Relaxed crystal structures

Cd2SnGeN4 (I-42m), relaxed in r2SCAN+rVV10:
{"group": "I-42m", "cell": {"a": 4.664, "c": 10.375}, "sites": [["Sn", "2a", 0, 0, 0], ["Cd", "4d", 0, 0.5, 0.25], ["Ge", "2b", 0, 0, 0.5], ["N", "8i", 0.2315, 0.2315, 0.3951]]}

Cd2SnGeN4 (I-4), relaxed in r2SCAN+rVV10:
{"group": "I-4", "cell": {"a": 4.984, "c": 9.124}, "sites": [["Cd", "2a", 0, 0, 0], ["Ge", "2b", 0, 0, 0.5], ["Cd", "2c", 0, 0.5, 0.25], ["Sn", "2d", 0, 0.5, 0.75], ["N", "8g", 0.2322, 0.1995, 0.3827]]}

CdIn2GeN4 (P-42m), relaxed in r2SCAN+rVV10:
{"group": "P-42m", "cell": {"a": 4.927, "c": 4.673}, "sites": [["Ge", "1a", 0, 0, 0], ["Cd", "1d", 0.5, 0.5, 0], ["In", "2f", 0.5, 0, 0.5], ["N", "4n", 0.2209, 0.2209, 0.2321]]}

ZnIn2GeN4 (P-42m), relaxed in r2SCAN+rVV10:
{"group": "P-42m", "cell": {"a": 4.751, "c": 4.692}, "sites": [["Ge", "1a", 0, 0, 0], ["Zn", "1d", 0.5, 0.5, 0], ["In", "2f", 0.5, 0, 0.5], ["N", "4n", 0.2353, 0.2353, 0.2189]]}

HgIn2GeN4 (I-42m), relaxed in r2SCAN+rVV10:
{"group": "I-42m", "cell": {"a": 4.992, "c": 9.243}, "sites": [["Hg", "2a", 0, 0, 0], ["In", "4d", 0, 0.5, 0.25], ["Ge", "2b", 0, 0, 0.5], ["N", "8i", 0.2113, 0.2113, 0.3796]]}

BaIn2GeN4 (I-42m), relaxed in r2SCAN+rVV10:
{"group": "I-42m", "cell": {"a": 5.593, "c": 7.793}, "sites": [["Ba", "2a", 0, 0, 0], ["In", "4d", 0, 0.5, 0.25], ["Ge", "2b", 0, 0, 0.5], ["N", "8i", 0.1927, 0.1927, 0.3623]]}

SrIn2GeN4 (I-42m), relaxed in r2SCAN+rVV10:
{"group": "I-42m", "cell": {"a": 5.505, "c": 7.661}, "sites": [["Sr", "2a", 0, 0, 0], ["In", "4d", 0, 0.5, 0.25], ["Ge", "2b", 0, 0, 0.5], ["N", "8i", 0.2005, 0.2005, 0.3685]]}
